Relaxed structures: I4/mmm NbPd3(112) on Pnma PbBr2(001)

3 cells of NbPd3(112) on 2 of PbBr2(001), with [11-1] along [010]; the film is strained by −2.5% and −3.1% in the plane and +2.2% along its normal. The learned potential PET-MAD placed the film on the substrate, for up to three pairs of terminations. DFT then relaxed up to 6 Å on each side of the interface, with the rest of the substrate held and the rest of the film rigid, and the same atoms of each slab alone.

The interface (32 Br, 18 Nb, 16 Pb and 54 Pd atoms), relaxed in r2SCAN+rVV10:
120
Lattice="4.7317 0 0 0 16.0213 0 0 0 44.8" pbc="T T F"
Br 3.554 7.851 6.533
Br 3.554 15.862 6.533
Br 1.181 2.741 7.178
Br 1.181 10.751 7.178
Pb 1.187 6.066 7.469
Pb 1.187 14.076 7.469
Pb 3.544 1.814 8.782
Pb 3.544 9.825 8.782
Br 3.555 4.969 8.952
Br 3.555 12.979 8.952
Br 1.183 7.788 9.735
Br 1.183 15.799 9.735
Br 1.183 3.863 11.424
Br 1.183 11.873 11.424
Pb 3.549 5.88 12.107
Pb 3.549 13.891 12.107
Br 3.549 1.139 12.228
Br 3.549 9.15 12.228
Br 1.183 6.871 13.727
Br 1.183 14.882 13.727
Pb 1.183 2.13 13.849
Pb 1.183 10.141 13.849
Br 3.549 4.148 14.531
Br 3.549 12.159 14.531
Br 3.549 0.142 16.211
Br 3.549 8.153 16.211
Pb 1.183 6.136 16.894
Pb 1.183 14.146 16.894
Br 1.183 2.866 17.015
Br 1.183 10.877 17.015
Br 3.549 5.145 18.515
Br 3.549 13.155 18.515
Pb 3.549 1.875 18.636
Pb 3.549 9.886 18.636
Br 1.177 7.883 19.277
Br 1.175 15.874 19.305
Br 1.188 4.226 21.055
Pb 3.543 14.506 21.318
Pb 3.605 6.143 21.459
Br 3.518 1.454 21.683
Br 3.54 9.382 21.675
Br 1.181 12.811 21.765
Br 1.187 6.887 23.378
Pb 1.158 9.689 23.913
Pb 1.328 2.401 24.2
Br 3.62 4.506 24.184
Br 3.563 11.726 24.414
Br 4.074 15.447 24.414
Pd 3.128 2.658 26.596
Pd 0.83 6.724 26.643
Pd 3.166 8.043 26.563
Pd 3.145 13.394 26.648
Pd 0.794 4.021 26.695
Nb 3.154 5.405 26.701
Pd 0.807 9.389 26.674
Pd 0.803 12.063 26.745
Pd 0.811 14.708 26.737
Nb 3.125 0.007 26.787
Pd 0.782 1.353 26.753
Nb 3.164 10.693 26.789
Nb 1.634 2.711 28.928
Nb 1.653 8.03 28.901
Nb 1.64 13.379 28.939
Pd 1.596 0.047 29.048
Pd 3.965 1.372 29.018
Pd 3.965 4.045 28.968
Pd 1.606 5.38 28.959
Pd 3.98 6.708 28.964
Pd 3.99 9.361 29.012
Pd 1.605 10.69 29.012
Pd 3.978 12.04 29.017
Pd 3.975 14.72 29.01
Nb 0.079 0.033 31.334
Pd 2.451 1.375 31.312
Pd 0.091 2.712 31.292
Pd 2.452 4.045 31.283
Nb 0.091 5.372 31.315
Pd 2.461 6.706 31.28
Pd 0.104 8.033 31.295
Pd 2.459 9.373 31.302
Nb 0.083 10.711 31.331
Pd 2.452 12.042 31.304
Pd 0.092 13.382 31.308
Pd 2.453 14.72 31.309
Pd 3.304 0.032 33.606
Pd 0.938 1.371 33.606
Nb 3.304 2.702 33.606
Pd 0.938 4.034 33.606
Pd 3.304 5.372 33.606
Pd 0.938 6.711 33.606
Nb 3.304 8.043 33.606
Pd 0.938 9.374 33.606
Pd 3.304 10.713 33.606
Pd 0.938 12.052 33.606
Nb 3.304 13.383 33.606
Pd 0.938 14.714 33.606
Pd 4.144 1.362 35.894
Pd 1.794 2.702 35.912
Pd 4.145 4.042 35.893
Pd 4.144 6.703 35.894
Pd 1.794 8.042 35.912
Pd 4.145 9.382 35.893
Pd 4.144 12.043 35.894
Pd 1.794 13.383 35.912
Pd 4.145 14.723 35.893
Nb 1.763 0.031 36.001
Nb 1.763 5.372 36.001
Nb 1.763 10.712 36.001
Nb 0.278 2.704 38.053
Nb 0.278 8.044 38.053
Nb 0.278 13.385 38.053
Pd 2.602 1.367 38.222
Pd 2.601 4.044 38.215
Pd 2.602 6.707 38.222
Pd 2.601 9.385 38.215
Pd 2.602 12.048 38.222
Pd 2.601 14.725 38.215
Pd 0.249 0.033 38.31
Pd 0.249 5.374 38.31
Pd 0.249 10.714 38.31

The strained slab of I4/mmm NbPd3(112) alone (18 Nb and 54 Pd atoms), relaxed in r2SCAN+rVV10:
72
Lattice="4.7317 0 0 0 16.0213 0 0 0 25.6" pbc="T T F"
Pd 3.153 2.71 6.937
Pd 3.153 8.05 6.936
Pd 3.153 13.391 6.936
Pd 0.816 1.388 7.024
Pd 0.816 4.033 7.024
Pd 0.816 6.728 7.024
Pd 0.816 9.373 7.024
Pd 0.816 12.069 7.024
Pd 0.816 14.713 7.024
Nb 3.161 0.04 7.184
Nb 3.161 5.38 7.184
Nb 3.161 10.721 7.184
Nb 1.646 2.71 9.22
Nb 1.646 8.051 9.22
Nb 1.646 13.391 9.22
Pd 1.62 0.04 9.341
Pd 1.62 5.38 9.34
Pd 1.62 10.721 9.34
Pd 3.989 1.382 9.355
Pd 3.989 4.038 9.355
Pd 3.989 6.722 9.355
Pd 3.989 9.379 9.355
Pd 3.989 12.063 9.355
Pd 3.989 14.719 9.355
Pd 2.474 1.376 11.64
Pd 0.116 2.71 11.648
Pd 2.474 4.045 11.64
Pd 2.474 6.716 11.64
Pd 0.116 8.051 11.648
Pd 2.474 9.385 11.64
Pd 2.474 12.057 11.64
Pd 0.116 13.391 11.648
Pd 2.474 14.726 11.64
Nb 0.107 0.04 11.669
Nb 0.107 5.38 11.669
Nb 0.107 10.721 11.669
Pd 3.33 0.04 13.947
Pd 0.965 1.379 13.947
Nb 3.33 2.71 13.947
Pd 0.964 4.042 13.947
Pd 3.33 5.381 13.947
Pd 0.965 6.72 13.947
Nb 3.33 8.051 13.947
Pd 0.964 9.382 13.947
Pd 3.33 10.721 13.947
Pd 0.965 12.06 13.947
Nb 3.33 13.391 13.947
Pd 0.964 14.723 13.947
Pd 4.171 1.371 16.235
Pd 4.172 4.05 16.234
Pd 4.171 6.711 16.235
Pd 4.172 9.39 16.234
Pd 4.171 12.052 16.235
Pd 4.172 14.731 16.234
Nb 1.79 0.04 16.342
Pd 1.82 2.71 16.253
Nb 1.79 5.38 16.342
Pd 1.82 8.05 16.253
Nb 1.79 10.72 16.342
Pd 1.82 13.391 16.253
Nb 0.304 2.712 18.394
Nb 0.304 8.052 18.394
Nb 0.304 13.393 18.394
Pd 2.628 1.375 18.563
Pd 2.628 4.052 18.557
Pd 2.628 6.716 18.563
Pd 2.628 9.393 18.557
Pd 2.628 12.056 18.563
Pd 2.628 14.733 18.557
Pd 0.276 0.042 18.652
Pd 0.276 5.382 18.652
Pd 0.276 10.723 18.652
